Relaxed structures from a DFT study of an O vacancy holding one H in amorphous In-Ga oxide (In:Ga = 2:1)

They can include metastable forms and reference structures, such as a clean host or a free molecule. Learned potentials proposed many of the starting structures, and made any amorphous part.

A periodic cell (Ga24HIn48O107, charge +1), relaxed in HSE06:
180
Lattice="13.2524 0 0 0 13.2524 0 0 0 13.2524" pbc="T T T"
O 13.042 1.002 0.136
O 9.807 6.656 0.204
O 6.743 11.026 0.157
O 10.53 2.634 0.435
O 12.035 4.774 0.459
Ga 12.356 2.816 0.554
Ga 0.604 5.346 0.615
O 11.758 11.305 0.628
In 4.07 0.313 0.744
Ga 10.12 4.799 0.724
Ga 4.137 7.532 0.701
O 1.867 4.024 0.789
O 4.975 9.21 0.84
O 8.848 13.059 0.76
O 1.21 10.173 0.875
O 9.315 9.636 0.987
O 3.315 11.695 1.018
Ga 12.456 12.88 1.185
O 7.374 6.84 1.254
O 2.698 1.703 1.414
In 3.786 3.979 1.535
O 4.635 5.948 1.496
In 9.452 1.44 1.77
O 7.554 2.507 1.838
In 9.881 11.49 1.784
In 9.159 7.766 1.938
In 0.994 8.351 2.004
Ga 1.786 11.452 2.041
O 0.844 6.27 2.146
In 6.422 11.357 2.163
O 12.948 2.638 2.299
O 3.084 8.244 2.26
O 5.352 13.185 2.313
O 11.082 0.026 2.396
O 9.743 4.98 2.481
Ga 6.128 6.458 2.534
O 0.547 12.782 2.493
O 11.182 7.755 2.713
In 1.394 1.569 3.063
O 8.207 11.855 3.067
O 4.63 3.065 3.159
In 6.143 1.582 3.321
Ga 4.282 9.03 3.44
O 10.148 2.443 3.595
In 8.274 4.075 3.613
O 5.771 7.884 3.618
O 5.2 10.628 3.628
O 2.524 10.96 3.597
O 6.412 5.032 3.668
O 0.24 9.375 3.671
Ga 11.937 2.957 3.818
O 8.692 7.156 3.84
O 10.844 10.746 3.774
Ga 11.696 9.079 3.9
In 1.086 5.176 3.968
In 10.65 6.171 4.132
In 4.011 12.333 4.226
O 12.232 4.707 4.265
O 3.341 5.56 4.343
In 11.96 12.611 4.27
O 2.656 0.667 4.419
O 1.603 3.219 4.428
Ga 4.804 4.444 4.445
H 8.211 9.641 4.36
O 7.694 2.258 4.581
O 5.612 0.235 4.823
O 12.574 1.415 4.754
In 8.951 11.245 4.901
Ga 9.334 1.609 5.053
O 0.914 6.907 5.073
In 7.338 8.107 5.118
O 3.557 8.879 5.205
O 10.043 13.117 5.175
O 9.368 4.851 5.288
In 1.51 10.259 5.257
O 11.348 8.04 5.456
O 13.136 11.602 5.696
In 2.93 2.226 5.783
In 2.845 7.004 5.78
O 4.657 3.407 5.911
O 3.172 11.523 6.158
O 6.745 6.305 6.261
O 6.525 9.473 6.454
Ga 8.539 5.833 6.566
O 8.03 12.418 6.6
In 6.112 0.23 6.742
O 8.886 7.616 6.745
In 12.729 1.44 6.815
O 9.782 1.875 6.816
In 13.093 7.597 6.755
In 4.553 10.003 6.752
O 9.411 10.362 6.829
Ga 10.274 8.744 7.036
O 1.392 9.018 6.982
O 4.113 1.098 7.239
Ga 9.659 0.016 7.284
O 1.471 1.43 7.365
O 12.198 3.323 7.495
O 1.345 5.893 7.528
O 3.954 6.597 7.457
Ga 7.546 10.728 7.458
O 5.709 11.666 7.646
O 11.553 13.181 7.575
In 12.513 11.317 7.698
In 2.735 12.847 7.704
O 6.842 1.789 7.782
Ga 5.742 6.428 7.788
O 11.981 9.204 7.766
In 5.1 2.975 7.941
O 11.89 6.207 7.878
Ga 13.127 4.868 7.998
O 9.152 5.1 8.169
In 10.238 3.286 8.273
O 3.117 3.779 8.28
O 6.071 4.747 8.463
O 1.185 11.589 8.601
Ga 2.833 5.642 8.661
O 3.929 9.808 8.714
O 9.061 0.038 9.032
In 1.849 9.582 9.05
O 6.084 7.518 9.233
O 10.004 8.293 9.161
O 7.365 10.246 9.219
In 1.757 2.608 9.301
O 11.311 11.075 9.407
In 10.473 6.218 9.504
O 0.578 4.319 9.602
In 7.432 1.229 9.691
O 8.734 2.93 9.692
In 5.362 11.116 9.679
O 3.554 12.693 9.661
In 7.61 4.678 9.757
O 2.376 7.705 9.77
In 7.922 8.359 9.782
Ga 11.487 9.295 9.783
O 5.502 2.425 10.068
O 0.768 1.042 10.19
O 11.034 4.092 10.294
O 3.797 5.716 10.256
O 13.233 9.075 10.392
In 10.344 12.495 10.432
O 6.286 12.839 10.532
O 8.535 6.401 10.559
In 4.399 7.757 10.586
In 1.685 12.42 10.703
O 11.97 6.448 10.926
In 4.506 0.841 10.969
O 2.961 2.744 11.031
O 10.987 1.104 11.052
Ga 12.76 4.64 11.101
In 4.576 4.089 11.154
In 1.154 7.546 11.434
O 4.918 9.869 11.359
O 1.933 10.467 11.373
Ga 12.726 0.916 11.504
O 12.965 12.258 11.517
In 9.799 2.773 11.579
O 6.58 4.578 11.578
O 10.904 9.305 11.725
O 9.049 11.577 11.705
O 8.045 1.562 11.826
O 7.87 8.808 11.894
O 13.151 2.986 12.058
O 0.861 5.625 12.084
O 2.82 0.35 12.205
O 5.652 7.385 12.301
Ga 9.262 9.922 12.412
In 13.049 10.342 12.422
In 7.546 6.287 12.501
In 7.432 12.795 12.463
In 11.423 7.462 12.626
O 2.938 7.958 12.59
Ga 6.191 9.314 12.666
O 5.689 0.835 12.827
In 1.911 2.28 12.755
O 8.759 4.281 12.817
In 3.259 10.1 12.925
In 6.851 2.833 13.055
O 4.812 3.376 13.142
O 13.228 8.181 13.196

A periodic cell (Ga24HIn48O107, charge +1), relaxed in r2SCAN:
180
Lattice="13.2524 0 0 0 13.2524 0 0 0 13.2524" pbc="T T T"
O 12.883 1.014 0.072
O 6.697 10.915 0.123
O 9.764 6.66 0.165
O 10.474 2.635 0.477
O 11.999 4.761 0.487
Ga 12.317 2.798 0.563
Ga 0.562 5.36 0.619
O 11.82 11.289 0.683
In 4.032 0.275 0.757
O 1.79 4.019 0.834
Ga 10.107 4.828 0.754
O 4.948 9.037 0.826
Ga 3.874 7.516 0.864
O 9.481 9.572 0.905
O 1.25 10.151 0.879
O 3.522 11.565 1.007
O 7.347 6.885 1.246
O 8.386 12.898 1.25
Ga 12.536 12.87 1.256
O 2.864 1.848 1.408
O 4.552 5.936 1.486
In 3.748 3.931 1.571
In 9.401 1.377 1.766
O 7.545 2.547 1.879
In 9.15 7.78 1.934
In 9.893 11.382 1.862
O 1.042 13.068 1.865
In 0.842 8.395 2.048
Ga 1.91 11.462 1.956
O 0.835 6.302 2.131
In 6.411 11.347 2.13
O 10.993 0.023 2.272
O 12.936 2.592 2.299
O 5.334 13.187 2.339
O 2.964 8.257 2.363
O 9.638 5.152 2.478
Ga 6.061 6.478 2.465
O 11.234 7.73 2.684
In 1.472 1.596 3.009
O 4.658 3.098 3.223
O 8.154 10.919 3.152
H 13.027 11.845 3.187
In 6.118 1.582 3.362
Ga 4.247 9.052 3.452
O 10.111 2.498 3.585
In 8.25 4.031 3.553
O 6.431 5.101 3.643
O 5.717 7.869 3.612
O 5.153 10.634 3.606
O 2.469 11.014 3.599
Ga 11.931 2.938 3.82
O 0.17 9.34 3.787
In 1.079 5.176 3.939
O 8.797 7.543 3.937
O 10.726 10.649 3.89
Ga 11.62 9.033 3.951
O 12.217 4.698 4.243
In 10.648 6.183 4.152
In 4.021 12.339 4.231
In 11.933 12.573 4.316
O 2.714 0.71 4.421
O 1.603 3.222 4.41
O 3.347 5.573 4.361
Ga 4.846 4.5 4.485
O 7.667 2.261 4.635
O 5.751 0.102 4.817
O 12.522 1.419 4.773
O 0.866 6.903 5.032
In 8.944 11.279 4.968
O 9.99 13.137 5.022
Ga 9.334 1.633 5.064
In 7.22 7.985 5.145
O 9.306 4.891 5.227
O 3.562 8.893 5.215
In 1.452 10.318 5.268
O 11.28 7.929 5.48
In 2.936 2.282 5.799
In 2.788 7.038 5.78
O 4.715 3.412 5.928
O 13.174 11.683 5.873
O 6.663 6.182 6.22
O 6.579 9.605 6.238
O 3.166 11.53 6.159
Ga 8.484 5.75 6.587
In 13.069 7.568 6.741
In 4.566 10.015 6.725
O 9.319 10.22 6.732
O 8.095 12.42 6.681
In 6.129 0.229 6.765
In 12.736 1.377 6.817
O 9.743 1.86 6.847
O 8.752 7.544 6.83
O 1.411 8.964 6.946
Ga 10.216 8.629 7.045
O 4.133 1.08 7.226
Ga 9.611 0.064 7.444
O 1.484 1.42 7.361
O 12.211 3.264 7.537
O 1.309 5.876 7.483
O 3.905 6.579 7.451
Ga 7.546 10.707 7.473
O 11.486 13.188 7.625
O 11.945 9.164 7.717
O 5.731 11.641 7.656
In 2.708 12.846 7.702
O 6.878 1.756 7.844
Ga 5.684 6.362 7.768
In 12.464 11.303 7.762
O 11.85 6.161 7.856
In 5.101 2.931 7.969
Ga 13.107 4.838 7.979
O 3.091 3.761 8.225
O 9.135 5.006 8.159
In 10.267 3.209 8.362
O 6.04 4.714 8.483
O 1.168 11.574 8.637
Ga 2.778 5.63 8.654
O 3.925 9.781 8.693
In 1.825 9.541 8.997
O 6.061 7.54 9.116
O 9.987 8.249 9.116
O 7.357 10.213 9.217
O 9.042 13.237 9.178
In 1.747 2.613 9.294
O 11.116 11.007 9.318
In 10.469 6.181 9.499
O 0.601 4.362 9.601
In 7.608 4.639 9.745
O 2.356 7.662 9.744
Ga 11.468 9.257 9.738
In 5.34 11.092 9.695
O 3.528 12.671 9.675
In 7.414 1.18 9.789
O 8.72 2.879 9.762
In 7.9 8.303 9.767
O 5.499 2.386 10.097
O 0.741 1.042 10.157
O 3.785 5.68 10.223
O 11.027 4.125 10.307
O 13.236 9.069 10.287
O 8.547 6.365 10.533
In 4.402 7.72 10.53
In 10.474 12.49 10.53
O 6.255 12.791 10.601
In 1.608 12.412 10.683
O 10.979 1.222 10.92
O 11.984 6.49 10.924
In 4.448 0.823 10.997
O 2.958 2.716 11.036
Ga 12.764 4.666 11.098
In 4.578 4.087 11.17
O 4.879 9.814 11.348
In 1.097 7.545 11.405
O 1.839 10.482 11.416
O 12.757 12.271 11.377
Ga 12.688 0.997 11.464
In 9.779 2.793 11.633
O 6.598 4.522 11.569
O 10.923 9.358 11.655
O 7.92 8.863 11.84
O 9.176 11.733 11.941
O 8.08 1.499 11.974
O 13.134 3.014 12.042
O 0.861 5.619 12.092
O 5.807 7.356 12.086
O 2.726 0.319 12.243
Ga 9.279 9.97 12.374
In 13.03 10.373 12.435
In 7.588 6.247 12.493
In 11.366 7.523 12.619
O 2.9 7.897 12.582
Ga 6.184 9.188 12.65
In 7.377 12.754 12.56
O 5.645 0.844 12.844
In 1.881 2.286 12.775
O 8.737 4.297 12.858
In 3.275 10.046 12.869
In 6.822 2.832 13.088
O 4.809 3.425 13.158
O 13.188 8.214 13.181

A periodic cell (Ga24HIn48O107, charge +1), relaxed in HSE06:
180
Lattice="13.2524 0 0 0 13.2524 0 0 0 13.2524" pbc="T T T"
O 12.87 1.013 0.087
O 6.678 10.941 0.13
O 9.793 6.677 0.168
O 10.475 2.64 0.458
O 12.009 4.757 0.513
Ga 12.315 2.8 0.566
Ga 0.571 5.358 0.619
In 4.035 0.268 0.744
Ga 10.113 4.841 0.744
O 11.803 11.323 0.719
O 1.822 4.035 0.806
O 4.962 9.044 0.817
Ga 3.89 7.528 0.902
O 9.449 9.604 0.916
O 1.225 10.145 0.947
O 3.491 11.571 1
O 7.368 6.855 1.237
O 8.447 12.933 1.178
Ga 12.524 12.898 1.299
O 2.872 1.849 1.374
In 3.771 3.937 1.533
O 4.567 5.943 1.5
In 9.413 1.399 1.753
O 7.547 2.545 1.857
In 9.154 7.792 1.915
In 9.88 11.414 1.863
O 1.034 13.076 1.891
Ga 1.902 11.471 1.978
O 0.843 6.303 2.134
In 0.869 8.389 2.075
In 6.381 11.337 2.129
O 10.983 0.045 2.308
O 12.946 2.583 2.3
O 5.346 13.189 2.317
O 2.984 8.264 2.395
O 9.632 5.133 2.469
Ga 6.088 6.468 2.47
O 11.214 7.732 2.691
In 1.502 1.619 2.98
O 4.664 3.101 3.185
O 8.14 11.044 3.153
H 13.003 11.851 3.203
In 6.114 1.581 3.34
In 8.245 4.032 3.546
Ga 4.268 9.034 3.49
O 10.119 2.5 3.581
O 5.747 7.871 3.603
O 5.127 10.642 3.601
O 2.448 11.032 3.625
O 6.424 5.087 3.652
Ga 11.939 2.938 3.817
O 0.168 9.304 3.812
In 1.075 5.172 3.945
O 8.78 7.556 3.911
O 10.712 10.648 3.884
Ga 11.61 9.034 3.951
In 10.64 6.182 4.125
O 12.215 4.702 4.217
In 4 12.341 4.247
In 11.929 12.589 4.338
O 2.714 0.721 4.395
O 1.608 3.221 4.403
O 3.339 5.572 4.369
Ga 4.821 4.48 4.467
O 7.679 2.248 4.592
O 5.707 0.136 4.809
O 12.493 1.434 4.806
In 8.955 11.294 4.964
Ga 9.345 1.644 5.055
O 0.874 6.854 5.089
O 10 13.143 5.069
O 9.3 4.909 5.206
In 7.231 7.981 5.151
O 3.59 8.866 5.241
In 1.424 10.33 5.274
O 11.277 7.922 5.472
In 2.918 2.252 5.8
In 2.793 7.026 5.792
O 4.675 3.4 5.916
O 13.156 11.672 5.884
O 6.686 6.197 6.235
O 6.566 9.596 6.224
O 3.154 11.534 6.163
Ga 8.502 5.758 6.58
In 6.118 0.215 6.746
In 13.052 7.574 6.744
In 4.566 10.029 6.716
O 9.296 10.217 6.709
O 8.086 12.417 6.667
In 12.726 1.398 6.835
O 9.73 1.879 6.843
O 8.772 7.546 6.819
O 1.395 8.96 6.931
Ga 10.217 8.644 7.033
O 4.118 1.061 7.217
Ga 9.609 0.076 7.413
O 1.469 1.401 7.378
O 3.918 6.54 7.443
O 12.202 3.281 7.538
Ga 7.534 10.701 7.451
O 1.323 5.873 7.551
O 5.733 11.642 7.643
O 11.486 13.199 7.623
O 11.928 9.186 7.693
In 2.71 12.83 7.722
O 6.852 1.732 7.832
Ga 5.696 6.349 7.771
In 12.472 11.318 7.776
In 5.1 2.913 7.947
O 11.865 6.171 7.873
Ga 13.11 4.844 8.011
O 3.093 3.706 8.238
O 9.143 5.011 8.153
In 10.264 3.218 8.357
O 6.046 4.693 8.472
Ga 2.821 5.559 8.633
O 3.912 9.833 8.661
O 1.173 11.557 8.651
In 1.829 9.517 8.963
O 6.069 7.524 9.119
O 9.992 8.256 9.129
O 9.039 13.251 9.149
O 7.336 10.192 9.187
In 1.738 2.585 9.317
O 11.154 11.015 9.339
In 10.457 6.185 9.491
O 0.58 4.311 9.618
O 8.713 2.877 9.743
In 7.611 4.634 9.733
Ga 11.488 9.256 9.735
In 5.345 11.086 9.684
O 3.514 12.667 9.688
In 7.407 1.178 9.77
O 2.437 7.737 9.823
In 7.901 8.309 9.775
O 5.485 2.366 10.078
O 0.749 1.026 10.204
O 3.787 5.657 10.216
O 0.006 8.986 10.199
O 11.018 4.096 10.296
O 8.533 6.365 10.52
In 4.435 7.692 10.542
In 10.438 12.491 10.503
O 6.255 12.787 10.584
In 1.608 12.386 10.705
O 10.974 1.19 10.949
O 11.928 6.446 10.93
In 4.452 0.808 10.992
O 2.963 2.715 11.038
In 4.592 4.062 11.148
Ga 12.755 4.661 11.106
O 4.873 9.818 11.345
In 1.135 7.593 11.43
O 12.777 12.249 11.408
Ga 12.679 0.947 11.49
O 6.606 4.513 11.549
O 1.786 10.479 11.498
In 9.777 2.784 11.615
O 10.95 9.365 11.665
O 7.924 8.894 11.829
O 8.066 1.509 11.943
O 9.154 11.719 11.898
O 13.146 3.022 12.068
O 0.82 5.673 12.095
O 5.836 7.367 12.077
O 2.739 0.323 12.237
Ga 9.299 9.972 12.375
In 7.589 6.227 12.485
In 13.026 10.398 12.519
In 7.381 12.758 12.549
In 11.389 7.52 12.595
O 2.895 7.907 12.649
Ga 6.188 9.208 12.638
O 5.641 0.834 12.829
In 1.883 2.287 12.758
O 8.755 4.306 12.837
In 3.28 10.039 12.879
In 6.832 2.821 13.074
O 4.842 3.443 13.14
O 13.183 8.249 13.169

A periodic cell (Ga24HIn48O107, charge +1), relaxed in r2SCAN:
180
Lattice="13.2524 0 0 0 13.2524 0 0 0 13.2524" pbc="T T T"
O 9.776 6.604 0.102
O 13.072 0.934 0.187
O 6.786 10.937 0.167
O 12.004 4.681 0.521
O 10.453 2.497 0.611
Ga 12.284 2.716 0.643
Ga 4.079 7.523 0.617
O 11.8 11.282 0.634
Ga 10.118 4.78 0.75
Ga 0.579 5.273 0.66
In 4.125 0.314 0.835
O 4.92 9.192 0.789
O 9.504 9.449 0.842
O 1.257 10.202 0.818
O 1.814 3.941 0.912
O 3.394 11.68 1.043
O 8.457 12.856 1.193
O 7.361 6.84 1.278
Ga 12.47 12.838 1.288
O 4.564 5.923 1.394
O 2.729 1.665 1.527
In 3.754 3.914 1.663
In 9.894 11.314 1.718
O 7.567 2.598 1.948
In 9.212 7.656 1.92
In 1.049 8.327 1.874
Ga 1.838 11.443 2.031
In 9.35 1.291 2.081
O 0.867 6.254 2.142
O 3.096 8.214 2.227
In 6.605 11.431 2.198
O 12.884 2.545 2.379
Ga 5.975 6.546 2.44
O 11.027 13.142 2.433
O 5.448 13.212 2.402
O 9.632 5.225 2.452
O 0.61 12.75 2.516
O 11.347 7.47 2.577
In 1.352 1.501 3.146
O 8.324 10.883 3.221
O 4.703 3.049 3.263
Ga 4.241 9.161 3.358
In 6.306 1.577 3.491
In 8.177 4.234 3.511
O 5.733 7.976 3.545
O 10.744 10.158 3.529
O 0.343 9.345 3.584
O 5.264 10.681 3.612
O 2.623 10.879 3.555
O 10.071 2.626 3.747
O 6.361 5.241 3.66
H 9.866 9.762 3.71
Ga 11.911 8.747 3.774
Ga 11.892 2.934 3.903
O 8.424 0.543 4.011
In 1.122 5.152 3.965
O 8.918 7.673 3.951
In 10.723 6.112 4.162
In 4.076 12.347 4.212
O 12.281 4.671 4.318
O 3.373 5.536 4.289
O 2.659 0.618 4.497
O 1.622 3.19 4.451
Ga 4.885 4.457 4.5
In 11.773 12.649 4.544
O 12.576 1.405 4.808
O 5.616 0.261 4.947
O 7.379 2.864 4.868
In 9.106 11.893 4.858
Ga 8.943 1.95 5.136
O 0.927 6.906 5.061
In 7.251 8.054 5.059
O 9.316 4.995 5.24
O 3.552 8.889 5.164
In 1.563 10.224 5.23
O 11.428 7.873 5.387
In 2.884 6.988 5.722
O 13.211 11.557 5.685
In 2.998 2.239 5.78
O 4.626 3.516 6.018
O 3.199 11.516 6.152
O 6.728 6.305 6.255
O 6.535 9.508 6.284
O 9.286 10.27 6.393
Ga 8.531 5.848 6.627
Ga 10.269 8.741 6.727
In 4.563 9.987 6.72
O 8.184 12.53 6.725
O 9.74 1.839 6.79
In 13.131 7.533 6.809
In 6.128 0.253 6.858
In 12.792 1.456 6.864
O 8.851 7.63 6.897
O 1.382 9.012 6.988
O 4.148 1.124 7.311
Ga 7.62 10.673 7.319
O 1.524 1.454 7.396
O 1.322 5.854 7.529
O 3.938 6.61 7.452
O 11.53 13.169 7.465
Ga 9.655 0.114 7.564
O 12.165 3.297 7.555
O 11.876 9.176 7.627
In 12.522 11.274 7.644
O 5.79 11.617 7.599
In 2.739 12.85 7.685
Ga 5.723 6.42 7.791
O 6.906 1.802 7.887
O 11.879 6.172 7.922
In 5.108 2.989 8.017
Ga 13.117 4.837 8.051
O 9.142 5.047 8.192
In 10.226 3.248 8.358
O 3.136 3.826 8.37
O 6.096 4.759 8.473
O 1.173 11.603 8.589
Ga 2.814 5.705 8.709
O 3.948 9.778 8.703
In 1.849 9.563 9.033
O 7.463 10.231 9.101
O 6.064 7.558 9.195
O 9.154 0.082 9.287
O 10.028 8.222 9.302
O 11.19 11.047 9.257
In 1.796 2.623 9.351
In 10.49 6.187 9.571
In 5.432 11.079 9.641
O 0.571 4.309 9.661
O 2.346 7.61 9.693
In 7.953 8.316 9.69
Ga 11.479 9.28 9.688
O 3.562 12.673 9.657
In 7.432 1.213 9.83
O 8.741 2.903 9.799
In 7.591 4.636 9.811
O 5.503 2.412 10.146
O 0.746 1.048 10.175
O 13.249 9.043 10.22
O 3.843 5.715 10.292
O 11.026 4.109 10.373
O 8.508 6.357 10.571
In 4.388 7.765 10.574
In 10.569 12.444 10.594
O 6.296 12.786 10.576
In 1.646 12.434 10.657
In 4.479 0.803 11.017
O 12.05 6.463 10.986
O 11.017 1.162 11.098
O 2.948 2.713 11.122
Ga 12.755 4.605 11.17
In 4.547 4.081 11.262
O 4.923 9.87 11.329
O 1.869 10.486 11.341
In 1.072 7.454 11.352
O 12.794 12.265 11.393
Ga 12.753 0.993 11.546
In 9.796 2.737 11.704
O 6.568 4.542 11.659
O 10.994 9.389 11.665
O 7.867 8.832 11.799
O 9.193 11.657 11.908
O 8.062 1.502 11.968
O 13.121 2.938 12.128
O 0.9 5.543 12.14
O 2.78 0.289 12.253
O 5.664 7.382 12.29
Ga 9.281 9.888 12.321
In 13.049 10.354 12.387
In 7.554 6.286 12.51
O 2.897 7.967 12.492
In 7.433 12.747 12.538
In 11.385 7.541 12.648
Ga 6.194 9.292 12.656
O 5.69 0.803 12.854
In 1.909 2.218 12.865
O 8.75 4.232 12.88
In 3.261 10.136 12.876
O 13.245 8.204 13.135
In 6.844 2.822 13.16
O 4.775 3.311 13.24

A periodic cell (Ga24HIn48O107, charge +1), relaxed in HSE06:
180
Lattice="13.2524 0 0 0 13.2524 0 0 0 13.2524" pbc="T T T"
O 9.832 6.682 0.098
O 13.083 0.934 0.193
O 6.718 10.95 0.159
O 10.46 2.371 0.57
O 11.997 4.636 0.59
Ga 12.26 2.692 0.655
Ga 10.141 4.891 0.743
Ga 0.565 5.254 0.653
Ga 3.948 7.544 0.729
O 4.894 9.145 0.747
O 11.796 11.339 0.736
In 4.121 0.279 0.807
O 1.81 3.927 0.896
O 9.45 9.504 0.858
O 1.224 10.178 0.861
O 3.386 11.647 1.008
O 8.471 12.871 1.178
O 7.4 6.783 1.263
O 4.518 5.928 1.38
Ga 12.469 12.897 1.367
O 2.77 1.677 1.486
In 3.757 3.881 1.604
In 9.879 11.344 1.751
O 7.568 2.609 1.941
In 9.214 7.7 1.918
In 0.943 8.31 1.874
Ga 1.852 11.43 2.023
In 9.347 1.305 2.08
O 0.853 6.235 2.141
O 2.997 8.248 2.246
In 6.567 11.438 2.176
O 12.885 2.481 2.387
Ga 5.969 6.525 2.37
O 5.429 13.222 2.394
O 9.625 5.26 2.458
O 0.686 12.783 2.485
O 11.027 13.169 2.512
O 11.323 7.488 2.626
In 1.407 1.515 3.104
O 4.727 3.081 3.212
O 8.269 10.939 3.208
O 5.626 7.979 3.429
Ga 4.145 9.204 3.363
In 6.316 1.591 3.478
In 8.167 4.299 3.535
O 0.307 9.31 3.618
O 10.658 10.148 3.559
O 5.235 10.682 3.596
O 2.622 10.861 3.558
O 6.337 5.293 3.678
H 9.799 9.71 3.731
O 10.079 2.661 3.759
Ga 11.857 8.781 3.814
Ga 11.909 2.893 3.908
O 8.846 7.843 3.942
O 8.416 0.576 4.004
In 1.137 5.143 3.967
In 10.801 6.073 4.123
In 4.085 12.36 4.212
O 12.31 4.635 4.295
O 3.34 5.549 4.316
O 1.637 3.177 4.437
O 2.696 0.637 4.46
Ga 4.844 4.459 4.468
In 11.692 12.686 4.641
O 7.399 2.899 4.843
In 9.059 11.902 4.841
O 5.646 0.258 4.927
O 12.549 1.395 4.865
In 7.095 8.132 4.89
Ga 8.95 1.969 5.126
O 0.895 6.851 5.122
O 9.308 5.16 5.217
O 3.522 8.88 5.178
In 1.53 10.242 5.225
O 11.386 7.865 5.403
O 13.163 11.535 5.679
In 2.985 2.217 5.788
In 2.848 6.989 5.75
O 4.613 3.494 5.979
O 3.174 11.539 6.133
O 6.475 9.5 6.242
O 6.853 6.497 6.28
O 9.178 10.184 6.291
Ga 8.61 5.965 6.676
Ga 10.244 8.756 6.681
In 4.53 10.014 6.702
O 8.188 12.499 6.722
In 6.122 0.238 6.844
O 9.726 1.837 6.791
In 13.101 7.546 6.838
In 12.804 1.468 6.902
O 1.332 9.026 6.979
O 4.149 1.105 7.285
Ga 7.582 10.644 7.279
O 1.531 1.433 7.41
O 3.976 6.578 7.419
O 9.085 7.577 7.419
Ga 9.651 0.113 7.546
O 11.536 13.172 7.452
O 12.176 3.303 7.557
O 1.353 5.869 7.593
O 11.807 9.19 7.642
O 5.791 11.611 7.585
In 12.541 11.28 7.652
In 2.752 12.834 7.708
Ga 5.767 6.458 7.769
O 6.889 1.77 7.882
O 11.908 6.162 7.914
In 5.125 2.987 7.979
Ga 13.145 4.834 8.069
O 9.169 4.98 8.165
In 10.249 3.212 8.39
O 3.156 3.788 8.363
O 6.142 4.763 8.381
O 1.18 11.584 8.594
Ga 2.879 5.67 8.696
O 3.92 9.862 8.659
In 1.864 9.53 9.022
O 7.464 10.189 9.05
O 6.081 7.575 9.182
O 9.154 0.068 9.267
O 11.246 11.071 9.276
In 1.827 2.6 9.374
In 10.473 6.184 9.504
In 5.471 11.038 9.629
O 0.577 4.252 9.661
O 2.45 7.628 9.741
In 8.011 8.293 9.659
Ga 11.548 9.31 9.693
O 3.53 12.691 9.669
In 7.432 1.192 9.82
O 8.736 2.871 9.798
In 7.596 4.598 9.762
O 10.119 8.212 9.791
O 5.489 2.387 10.111
O 0.048 8.914 10.104
O 0.767 1.045 10.214
O 11.022 4.061 10.349
O 3.897 5.663 10.274
O 8.485 6.309 10.524
In 4.452 7.697 10.605
In 10.559 12.451 10.589
O 6.292 12.768 10.556
In 1.633 12.415 10.672
O 12.035 6.38 10.938
In 4.484 0.782 11.008
O 11.026 1.158 11.057
O 2.961 2.713 11.143
Ga 12.75 4.576 11.146
In 4.59 4.039 11.252
O 4.919 9.845 11.306
In 1.112 7.46 11.36
O 1.808 10.479 11.39
O 12.797 12.268 11.429
Ga 12.743 0.978 11.56
O 6.619 4.486 11.633
In 9.802 2.719 11.708
O 7.904 8.894 11.765
O 11.117 9.555 11.765
O 9.184 11.682 11.892
O 8.052 1.497 11.962
O 13.107 2.938 12.143
O 0.869 5.554 12.14
O 2.787 0.285 12.249
O 5.781 7.378 12.226
Ga 9.316 9.919 12.321
In 7.585 6.251 12.472
In 11.372 7.588 12.452
O 2.9 7.942 12.513
In 13.029 10.414 12.511
In 7.43 12.74 12.54
Ga 6.207 9.265 12.631
O 5.681 0.784 12.837
In 1.886 2.197 12.848
In 3.268 10.111 12.836
O 8.823 4.25 12.887
O 13.22 8.188 13.112
In 6.871 2.805 13.16
O 4.837 3.335 13.228
